Relaxed crystal structures

Na3Sm2Er3Cl18 (P-6), relaxed in r2SCAN+rVV10:
{"group": "P-6", "cell": {"a": 7.524, "c": 11.942}, "sites": [["Na", "1c", "1/3", "2/3", 0], ["Na", "2g", 0, 0, 0.2386], ["Sm", "2h", "1/3", "2/3", 0.3296], ["Er", "1f", "2/3", "1/3", 0.5], ["Er", "2i", "2/3", "1/3", 0.1587], ["Cl", "3j", 0.3971, 0.2949, 0], ["Cl", "6l", 0.3978, 0.302, 0.3361], ["Cl", "3k", 0.6118, 0.6992, 0.5], ["Cl", "6l", 0.6158, 0.6962, 0.1721]]}

NaErMgCl6 (C2), relaxed in r2SCAN+rVV10:
{"group": "C2", "cell": {"a": 6.615, "b": 11.169, "c": 6.574, "beta": 106.68}, "sites": [["Er", "2a", 0, 0.167, 0], ["Mg", "2a", 0, 0.8294, 0], ["Na", "2b", 0, 0.6371, 0.5], ["Cl", "4c", 0.2076, 0.9919, 0.2294], ["Cl", "4c", 0.2626, 0.3192, 0.2363], ["Cl", "4c", 0.2382, 0.6779, 0.229]]}

NaErMgCl6 (C2), relaxed in r2SCAN+rVV10:
{"group": "C2", "cell": {"a": 6.636, "b": 11.499, "c": 6.23, "beta": 110.65}, "sites": [["Er", "2a", 0, 0.167, 0], ["Mg", "2a", 0, 0.8342, 0], ["Na", "2a", 0, 0.5006, 0], ["Cl", "4c", 0.2244, 0.9949, 0.2434], ["Cl", "4c", 0.2658, 0.3261, 0.2392], ["Cl", "4c", 0.2485, 0.6808, 0.2414]]}

NaErMgCl6 (Fdd2), relaxed in r2SCAN+rVV10:
{"group": "Fdd2", "cell": {"a": 7.801, "b": 10.458, "c": 22.893}, "sites": [["Er", "8a", 0, 0, 0.4167], ["Mg", "8a", 0, 0, 0.5829], ["Na", "8a", 0, 0, 0.0705], ["Cl", "16b", 0.218, 0.001, 0.5026], ["Cl", "16b", 0.2447, 0.9892, 0.3391], ["Cl", "16b", 0.0097, 0.7522, 0.406]]}

NaErMgCl6 (Cc), relaxed in r2SCAN+rVV10:
{"group": "Cc", "cell": {"a": 7.074, "b": 11.494, "c": 12.544, "beta": 119.59}, "sites": [["Er", "4a", 0.4167, 0.6118, 0.8334], ["Mg", "4a", 0.6119, 0.6185, 0.1773], ["Na", "4a", 0.0505, 0.7701, 0.0198], ["Cl", "4a", 0.7826, 0.6049, 0.0425], ["Cl", "4a", 0.2588, 0.5885, -0.0179], ["Cl", "4a", 0.6392, 0.5965, 0.7174], ["Cl", "4a", 0.0469, 0.6673, 0.649], ["Cl", "4a", 0.409, 0.3848, 0.799], ["Cl", "4a", 0.4629, 0.8351, 0.8523]]}

Na3Sm2Er3Cl18 (Pm), relaxed in r2SCAN+rVV10:
{"group": "Pm", "cell": {"a": 12.665, "b": 4.071, "c": 13.008, "beta": 118.73}, "sites": [["Na", "1a", 0, 0, 0], ["Na", "1a", 0.309, 0, 0.33], ["Na", "1a", 0.6272, 0, 0.3358], ["Sm", "1a", 0.6444, 0, 0.9889], ["Sm", "1a", 0.9875, 0, 0.6537], ["Er", "1b", 0.3098, 0.5, 0.9922], ["Er", "1b", 0.634, 0.5, 0.65], ["Er", "1b", 0.9949, 0.5, 0.3311], ["Cl", "1a", 0.0387, 0, 0.2208], ["Cl", "1a", 0.0763, 0, 0.4917], ["Cl", "1a", 0.143, 0, 0.9001], ["Cl", "1a", 0.3869, 0, 0.8944], ["Cl", "1a", 0.3988, 0, 0.1518], ["Cl", "1a", 0.4814, 0, 0.5952], ["Cl", "1a", 0.7318, 0, 0.5744], ["Cl", "1a", 0.7492, 0, 0.8298], ["Cl", "1a", 0.8032, 0, 0.2524], ["Cl", "1b", 0.16, 0.5, 0.7178], ["Cl", "1b", 0.1766, 0.5, 0.1051], ["Cl", "1b", 0.2282, 0.5, 0.4177], ["Cl", "1b", 0.5166, 0.5, 0.4064], ["Cl", "1b", 0.5433, 0.5, 0.8192], ["Cl", "1b", 0.5717, 0.5, 0.0972], ["Cl", "1b", 0.8201, 0.5, 0.0584], ["Cl", "1b", 0.8707, 0.5, 0.4789], ["Cl", "1b", 0.9163, 0.5, 0.7646]]}

Na3ErCl6 (P-31c), relaxed in r2SCAN+rVV10:
{"group": "P-31c", "cell": {"a": 6.831, "c": 12.591}, "sites": [["Er", "2c", "1/3", "2/3", 0.25], ["Na", "2a", 0, 0, 0.25], ["Na", "4f", "1/3", "2/3", 0.5354], ["Cl", "12i", 0.3158, 0.3535, 0.1259]]}

Na3ErCl6 (P-3c1), relaxed in r2SCAN+rVV10:
{"group": "P-3c1", "cell": {"a": 11.634, "c": 12.676}, "sites": [["Er", "2b", 0, 0, 0], ["Er", "4d", "1/3", "2/3", 0.2485], ["Na", "6f", 0.3169, 0, 0.25], ["Na", "12g", 0.3451, 0.0025, 0.9794], ["Cl", "12g", 0.1027, 0.8867, 0.8871], ["Cl", "12g", 0.2375, 0.782, 0.1281], ["Cl", "12g", 0.4515, 0.5728, 0.3682]]}

Na3ErCl6 (P-3c1), relaxed in r2SCAN:
{"group": "P-3c1", "cell": {"a": 11.726, "c": 12.83}, "sites": [["Er", "2b", 0, 0, 0], ["Er", "4d", "1/3", "2/3", 0.2502], ["Na", "6f", 0.3171, 0, 0.25], ["Na", "12g", 0.3457, 0.0035, 0.977], ["Cl", "12g", 0.1003, 0.8847, 0.8894], ["Cl", "12g", 0.238, 0.7811, 0.1309], ["Cl", "12g", 0.452, 0.5743, 0.3687]]}

Na3Er2Cl9 (R32), relaxed in r2SCAN:
{"group": "R32", "cell": {"a": 11.811, "c": 18.979}, "sites": [["Er", "6c", 0, 0, 0.1505], ["Er", "6c", 0, 0, 0.3462], ["Na", "9d", 0.3151, 0, 0], ["Na", "9e", 0.6983, 0, 0.5], ["Cl", "18f", 0.0976, 0.8817, 0.0853], ["Cl", "18f", 0.8973, 0.0923, 0.2479], ["Cl", "18f", 0.1241, 0.9097, 0.4114]]}

Na3ErCl6 (Pca21), relaxed in r2SCAN+rVV10:
{"group": "Pca2_1", "cell": {"a": 12.686, "b": 11.509, "c": 13.573}, "sites": [["Er", "4a", 0.1233, -0.0013, 0.125], ["Er", "4a", 0.1256, 0.5022, 0.8867], ["Na", "4a", 0.1269, 0.3495, 0.1457], ["Na", "4a", 0.3941, 0.3254, 0.1258], ["Na", "4a", 0.8531, 0.3267, 0.1285], ["Na", "4a", 0.1252, 0.8473, 0.869], ["Na", "4a", 0.3979, 0.8215, 0.8802], ["Na", "4a", 0.8528, 0.8294, 0.8891], ["Cl", "4a", 0.2339, -0.0069, 0.2875], ["Cl", "4a", 0.2401, 0.1703, 0.0583], ["Cl", "4a", 0.2481, 0.8501, 0.0386], ["Cl", "4a", 0.0025, -0.0028, 0.9691], ["Cl", "4a", 0.01, 0.1662, 0.2111], ["Cl", "4a", 0.0048, 0.8466, 0.2067], ["Cl", "4a", 0.2488, 0.4948, 0.0406], ["Cl", "4a", 0.2332, 0.3386, 0.7989], ["Cl", "4a", 0.2457, 0.6631, 0.8076], ["Cl", "4a", 0.0161, 0.5051, 0.7236], ["Cl", "4a", 0.0035, 0.3516, 0.9749], ["Cl", "4a", 0.0059, 0.6705, 0.9534]]}

Na3ErCl6 (C2/m), relaxed in r2SCAN:
{"group": "C2/m", "cell": {"a": 6.78, "b": 12.096, "c": 6.737, "beta": 107.69}, "sites": [["Er", "2a", 0, 0, 0], ["Na", "4g", 0, 0.329, 0], ["Na", "2d", 0, 0.5, 0.5], ["Cl", "4i", 0.7464, 0, 0.2263], ["Cl", "8j", 0.231, 0.1528, 0.2323]]}

Na3ErCl6 (Fddd), relaxed in r2SCAN+rVV10:
{"group": "Fddd", "origin": 1, "cell": {"a": 7.849, "b": 10.944, "c": 23.621}, "sites": [["Er", "8a", 0, 0, 0], ["Na", "8b", 0, 0, 0.5], ["Na", "16g", 0, 0, 0.1667], ["Cl", "16f", 0, 0.239, 0], ["Cl", "32h", 0.2356, 0.0025, 0.0779]]}
